Relaxed surfaces of LiBeN (P21/c)

Miller indices refer to the conventional cell with roughly a = 4.5 Å, b = 4.8 Å, c = 5.8 Å, beta = 124.9°. A slab's termination, or an adsorbate's site, needn't be the most stable one. Unless it was free, the lattice is the bulk crystal's, which may come from another functional.

A (100) slab (20 Be, 20 Li and 20 N atoms), relaxed in r2SCAN+rVV10 with the first 24 atoms held:
60
Lattice="4.7111 0 0 0 5.7771 0 0 0 31.1635" pbc="T T F"
Be 0.503 1.052 12.205
Be 1.852 3.941 12.205
N 0.925 2.641 12.463
N 1.43 5.529 12.463
Li 2.558 1.55 13.092
Li 4.509 4.438 13.092
Li 0.202 2.507 14.391
Li 2.154 5.396 14.391
N 3.281 1.416 15.02
N 3.786 4.305 15.02
Be 4.208 0.116 15.279
Be 2.859 3.005 15.279
Be 1.852 1.344 15.885
Be 0.503 4.233 15.885
N 0.925 0.044 16.144
N 1.43 2.933 16.144
Li 4.509 1.842 16.773
Li 2.558 4.73 16.773
Li 2.154 2.8 18.071
Li 0.202 5.688 18.071
N 3.786 1.708 18.7
N 3.281 4.597 18.7
Be 2.859 0.408 18.959
Be 4.208 3.297 18.959
Li 0.054 2.008 7.085
Li 2.301 4.896 7.085
N 3.298 0.829 7.708
N 3.769 3.717 7.708
Be 2.835 2.415 7.927
Be 4.232 5.304 7.927
Be 1.851 0.764 8.521
Be 0.505 3.653 8.521
N 1.403 2.338 8.766
N 0.952 5.227 8.766
Li 4.497 1.264 9.415
Li 2.57 4.152 9.415
Li 2.15 2.214 10.705
Li 0.205 5.103 10.705
N 3.785 1.125 11.342
N 3.282 4.013 11.342
Be 4.207 2.713 11.6
Be 2.86 5.601 11.6
Be 0.504 1.637 19.563
Be 1.851 4.525 19.563
N 1.429 0.336 19.821
N 0.926 3.224 19.821
Li 2.561 2.135 20.459
Li 4.506 5.024 20.459
Li 2.141 0.197 21.749
Li 0.214 3.085 21.749
N 3.308 2.011 22.398
N 3.759 4.9 22.398
Be 4.206 0.696 22.643
Be 2.861 3.585 22.643
Be 1.876 1.934 23.236
Be 0.479 4.823 23.236
N 0.942 0.632 23.455
N 1.413 3.52 23.455
Li 4.657 2.341 24.078
Li 2.41 5.23 24.078
